Relaxed structures from a DFT study of these cases:
- the reaction Cd(hfac)* + F* + Hhfac(g) → Cd(hfac)2* + HF(g) at a top Cd atom (originally bonded to 7 F) on CdF2(111)
- the reaction Cd(hfac)2* → Cd vacancy + Cd(hfac)2(g) at a top Cd atom (originally bonded to 7 F) on CdF2(111)
- the reaction Cd* + 2 F* → Cd vacancy + CdF2(g) at a top Cd atom (originally bonded to 7 F) on CdF2(111)
- the reaction Cd* + 2 F* + 2 Hhfac(g) → Cd vacancy + Cd(hfac)2(g) + 2 HF(g) at a top Cd atom (originally bonded to 7 F) on CdF2(111)
- the etch reaction CdF2(s) + 2 Hhfac(g) → Cd(hfac)2(g) + 2 HF(g) of bulk CdF2 (Fm-3m)
- a top Cd atom (originally bonded to 7 F) carrying 1 hfac (the surface has 1 F fewer) on CdF2(111)
- a top Cd atom (originally bonded to 7 F) carrying 2 hfac (the surface has 2 F fewer) on CdF2(111)

They can include metastable forms and reference structures, such as a clean host or a free molecule. Learned potentials proposed many of the starting structures, and made any amorphous part.

A slab (C10Cd36F82H2O4), relaxed in r2SCAN+rVV10 with the first 24 atoms held:
134
Lattice="13.1402 0 0 6.5701 11.3798 0 0 0 27.5" pbc="T T F"
F 0 -0.001 6.001
F 6.57 0 6.001
F 3.285 1.897 6.001
F 9.856 1.896 6
F 6.569 3.794 6.001
F 13.14 3.795 6.001
F 3.284 5.689 6.001
F 9.854 5.689 6.001
F 6.571 7.588 6.001
F 13.14 7.586 6.001
F 9.855 9.484 6
F 16.425 9.484 6.001
Cd 2.191 0 6.79
Cd 8.761 0 6.79
Cd 5.476 1.897 6.79
Cd 12.045 1.897 6.79
Cd 2.19 3.793 6.79
Cd 8.761 3.793 6.791
Cd 5.476 5.689 6.791
Cd 12.046 5.69 6.79
Cd 8.76 7.586 6.79
Cd 15.331 7.586 6.79
Cd 5.476 9.483 6.79
Cd 12.046 9.483 6.789
F 10.954 -0.001 7.556
F 7.666 1.885 7.558
F 14.241 1.915 7.572
F 4.367 3.806 7.566
F 10.95 3.794 7.564
F 7.654 5.692 7.564
F 14.233 5.678 7.59
F 4.391 7.594 7.588
F 10.948 7.579 7.556
F 7.667 9.485 7.561
F 14.236 9.483 7.556
F 10.957 11.368 7.563
F 2.179 0.037 9.101
F 5.445 1.926 9.095
F 12.057 1.893 9.108
F 8.753 3.798 9.099
F 5.463 5.687 9.129
F 12.038 5.681 9.134
F 8.756 7.584 9.109
F 15.326 7.571 9.112
F 12.066 9.436 9.117
F 18.634 9.52 9.135
F 15.359 11.342 9.115
F 15.33 3.799 9.153
Cd 4.385 0.003 9.865
Cd 10.966 0.001 9.882
Cd 7.671 1.878 9.852
Cd 14.245 1.936 9.929
Cd 4.366 3.81 9.901
Cd 10.933 3.79 9.887
Cd 7.647 5.703 9.885
Cd 4.381 7.564 9.934
Cd 10.945 7.575 9.871
Cd 7.67 9.51 9.875
Cd 14.247 9.46 9.877
Cd 14.247 5.659 9.961
F 6.55 0.027 10.583
F 9.856 1.894 10.632
F 6.59 3.777 10.637
F 9.848 9.523 10.606
F 13.193 0.096 10.726
F 3.282 1.881 10.709
F 13.088 3.767 10.708
F 9.805 5.681 10.682
F 16.415 5.723 10.732
F 13.175 7.507 10.716
F 6.564 7.61 10.657
F 16.461 9.408 10.7
F 10.896 7.654 12.126
F 14.181 9.581 12.121
F 7.685 1.845 12.158
F 4.406 3.833 12.181
F 10.854 3.773 12.226
F 7.55 5.705 12.237
F 7.679 9.501 12.167
F 10.998 11.354 12.196
F 17.504 11.36 12.155
F 1.216 2.095 12.422
F 14.329 5.441 12.364
F 4.491 7.456 12.367
Cd 6.588 3.705 12.918
Cd 0.027 0.034 13.004
Cd 3.381 1.801 13.02
Cd 9.825 1.859 12.982
Cd 9.753 5.697 12.986
Cd 13.072 7.623 12.979
Cd 6.618 7.673 13.016
Cd 9.867 9.483 12.958
Cd 16.459 9.511 12.997
Cd 13.172 11.347 12.982
Cd 12.947 3.772 13.077
Cd 3.281 5.68 13.171
F 15.221 7.721 13.433
F 11.892 5.828 13.624
F 11.975 1.792 13.741
F 18.654 9.556 13.745
F 8.765 11.321 13.716
F 5.583 1.828 13.789
F 8.69 3.772 13.756
F 8.772 7.606 13.751
F 12.026 9.478 13.799
F 15.349 11.376 13.795
O 5.603 5.551 14.171
O 3.524 3.556 14.53
O 13.946 4.36 15.008
C 5.681 5.338 15.431
O 16.143 6.233 15.378
F 11.361 3.947 15.474
C 4.101 3.47 15.632
F 16.597 8.812 15.592
C 13.376 5.222 15.717
F 6.543 7.523 15.676
F 3.094 1.333 15.825
C 15.193 6.885 15.848
F 7.927 5.866 15.923
F 14.486 9.181 15.933
C 13.884 6.461 16.118
C 5.063 4.346 16.164
C 6.666 6.263 16.157
C 15.5 8.353 16.236
C 11.968 4.863 16.251
F 11.147 5.919 16.35
C 3.679 2.302 16.543
H 13.229 7.132 16.657
F 4.72 1.765 17.19
H 5.337 4.231 17.203
F 2.799 2.733 17.457
F 12.085 4.325 17.477
F 6.481 6.312 17.472
F 15.741 8.464 17.549

A slab (C10Cd36F82H2O4), relaxed in r2SCAN+rVV10 with the first 24 atoms held:
134
Lattice="13.1402 0 0 6.5701 11.3798 0 0 0 27.5" pbc="T T F"
F 0 -0.001 6.001
F 6.57 0 6.001
F 3.285 1.897 6.001
F 9.856 1.896 6
F 6.569 3.794 6.001
F 13.14 3.795 6.001
F 3.284 5.689 6.001
F 9.854 5.689 6.001
F 6.571 7.588 6.001
F 13.14 7.586 6.001
F 9.855 9.484 6
F 16.425 9.484 6.001
Cd 2.191 0 6.79
Cd 8.761 0 6.79
Cd 5.476 1.897 6.79
Cd 12.045 1.897 6.79
Cd 2.19 3.793 6.79
Cd 8.761 3.793 6.791
Cd 5.476 5.689 6.791
Cd 12.046 5.69 6.79
Cd 8.76 7.586 6.79
Cd 15.331 7.586 6.79
Cd 5.476 9.483 6.79
Cd 12.046 9.483 6.789
F 10.953 -0.001 7.556
F 7.667 1.885 7.559
F 14.242 1.915 7.571
F 4.367 3.806 7.567
F 10.95 3.794 7.563
F 7.655 5.692 7.563
F 14.233 5.677 7.59
F 4.391 7.595 7.588
F 10.947 7.58 7.556
F 7.667 9.485 7.563
F 14.236 9.483 7.555
F 10.957 11.368 7.564
F 2.179 0.038 9.101
F 5.445 1.926 9.094
F 12.059 1.889 9.107
F 8.753 3.799 9.096
F 5.465 5.686 9.128
F 12.038 5.681 9.133
F 8.756 7.585 9.11
F 15.325 7.572 9.112
F 12.066 9.437 9.117
F 18.634 9.522 9.136
F 15.36 11.341 9.116
F 15.33 3.798 9.155
Cd 4.385 0.005 9.866
Cd 10.967 0.001 9.883
Cd 7.671 1.878 9.851
Cd 14.248 1.935 9.931
Cd 4.367 3.81 9.902
Cd 10.934 3.789 9.884
Cd 7.647 5.703 9.885
Cd 4.381 7.564 9.934
Cd 10.945 7.576 9.87
Cd 7.67 9.51 9.876
Cd 14.247 9.461 9.877
Cd 14.247 5.659 9.962
F 6.549 0.029 10.583
F 9.857 1.895 10.629
F 6.592 3.776 10.636
F 9.849 9.524 10.607
F 0.057 0.095 10.731
F 3.284 1.881 10.713
F 13.085 3.763 10.705
F 9.806 5.679 10.68
F 16.418 5.723 10.73
F 13.172 7.509 10.714
F 6.563 7.61 10.656
F 16.462 9.406 10.702
F 10.891 7.651 12.126
F 14.18 9.583 12.121
F 7.69 1.847 12.158
F 4.408 3.837 12.182
F 10.853 3.774 12.228
F 7.549 5.705 12.234
F 7.682 9.498 12.17
F 10.999 11.354 12.201
F 17.504 11.362 12.153
F 14.328 5.443 12.349
F 1.221 2.099 12.425
F 4.49 7.453 12.373
Cd 6.591 3.705 12.918
Cd 0.029 0.033 13.005
Cd 3.386 1.803 13.027
Cd 9.827 1.858 12.981
Cd 9.754 5.697 12.984
Cd 13.07 7.624 12.977
Cd 6.617 7.672 13.019
Cd 9.866 9.483 12.958
Cd 16.459 9.51 12.997
Cd 13.172 11.348 12.982
Cd 12.948 3.773 13.073
Cd 16.416 5.676 13.171
F 15.217 7.72 13.433
F 11.896 5.827 13.626
F 11.978 1.793 13.739
F 18.654 9.557 13.744
F 8.764 11.323 13.719
F 5.589 1.832 13.786
F 8.691 3.777 13.76
F 8.771 7.602 13.756
F 12.026 9.474 13.798
F 15.35 11.376 13.793
O 5.609 5.549 14.177
O 3.523 3.562 14.533
O 13.97 4.379 14.989
C 5.679 5.342 15.437
O 16.162 6.255 15.378
F 11.401 3.927 15.489
C 4.086 3.486 15.645
F 16.6 8.833 15.607
C 13.401 5.228 15.714
F 6.531 7.532 15.677
F 3.207 1.296 15.829
F 7.92 5.88 15.941
C 15.21 6.898 15.856
F 14.49 9.188 15.96
C 13.904 6.465 16.126
C 5.056 4.353 16.172
C 6.657 6.274 16.165
C 12.001 4.855 16.258
C 15.51 8.364 16.253
F 11.166 5.9 16.358
C 3.605 2.348 16.564
H 13.248 7.126 16.675
H 5.323 4.244 17.213
F 2.559 2.762 17.291
F 4.557 1.928 17.403
F 12.131 4.324 17.486
F 6.464 6.33 17.479
F 15.756 8.468 17.567

A molecule (C10CdF12H2O4), relaxed in r2SCAN+rVV10:
29
C10CdF12H2O4
Cd -0.007 0.012 -0.015
O 0.785 0.627 -1.925
C 1.909 0.287 -2.378
C 2.188 0.892 -3.769
F 1.237 0.509 -4.63
F 2.168 2.228 -3.694
F 3.373 0.524 -4.272
C 2.887 -0.527 -1.806
C 2.772 -1.138 -0.557
C 3.943 -2.011 -0.064
F 4.965 -2.055 -0.928
F 4.406 -1.537 1.099
F 3.519 -3.265 0.138
O 1.826 -1.093 0.272
H 3.792 -0.695 -2.366
O -0.695 1.439 1.451
C -1.83 1.417 1.996
C -2.019 2.567 3.005
F -1.092 2.482 3.967
F -1.87 3.744 2.385
F -3.223 2.558 3.59
C -2.886 0.525 1.808
C -2.857 -0.558 0.929
C -4.109 -1.453 0.835
F -4.571 -1.456 -0.421
F -5.101 -1.053 1.64
F -3.792 -2.711 1.165
O -1.934 -0.944 0.165
H -3.785 0.683 2.381
